Relaxed crystal structures

Ag2MgBr4 (I-42m), relaxed in r2SCAN+rVV10:
{"group": "I-42m", "cell": {"a": 5.935, "c": 11.885}, "sites": [["Ag", "4d", 0, 0.5, 0.25], ["Mg", "2a", 0, 0, 0], ["Br", "8i", 0.255, 0.255, 0.1093]]}

LaAgTiO4 (P4/nmm), relaxed in r2SCAN+rVV10:
{"group": "P4/nmm", "origin": 2, "cell": {"a": 3.707, "c": 13.428}, "sites": [["Ag", "2c", 0.25, 0.25, 0.0783], ["La", "2c", 0.25, 0.25, 0.3918], ["Ti", "2c", 0.25, 0.25, 0.7751], ["O", "2c", 0.25, 0.25, 0.5698], ["O", "2c", 0.25, 0.25, 0.9065], ["O", "4f", 0.75, 0.25, 0.2641]]}

AgInSiSe4 (I-4), relaxed in r2SCAN+rVV10:
{"group": "I-4", "cell": {"a": 5.76, "c": 10.722}, "sites": [["Ag", "2a", 0, 0, 0], ["In", "2c", 0, 0.5, 0.25], ["Si", "2b", 0, 0, 0.5], ["Se", "8g", 0.1954, 0.2492, 0.6286]]}

Ag2ZnF4 (Pbam), relaxed in r2SCAN+rVV10:
{"group": "Pbam", "cell": {"a": 6.22, "b": 9.335, "c": 3.089}, "sites": [["Ag", "4g", 0.0471, 0.3455, 0], ["Zn", "2b", 0, 0, 0.5], ["F", "4g", 0.1923, 0.066, 0], ["F", "4h", 0.1542, 0.8142, 0.5]]}

AgAlGeSe4 (I-4), relaxed in r2SCAN+rVV10:
{"group": "I-4", "cell": {"a": 5.793, "c": 10.367}, "sites": [["Ag", "2a", 0, 0, 0], ["Al", "2c", 0, 0.5, 0.25], ["Ge", "2b", 0, 0, 0.5], ["Se", "8g", 0.2233, 0.2377, 0.6391]]}

Ag2SeO4 (Fddd), relaxed in r2SCAN+rVV10:
{"group": "Fddd", "origin": 2, "cell": {"a": 6.216, "b": 9.643, "c": 13.011}, "sites": [["Ag", "16f", 0.125, 0.4707, 0.125], ["Se", "8a", 0.125, 0.125, 0.125], ["O", "32h", 0.0276, 0.2721, 0.447]]}
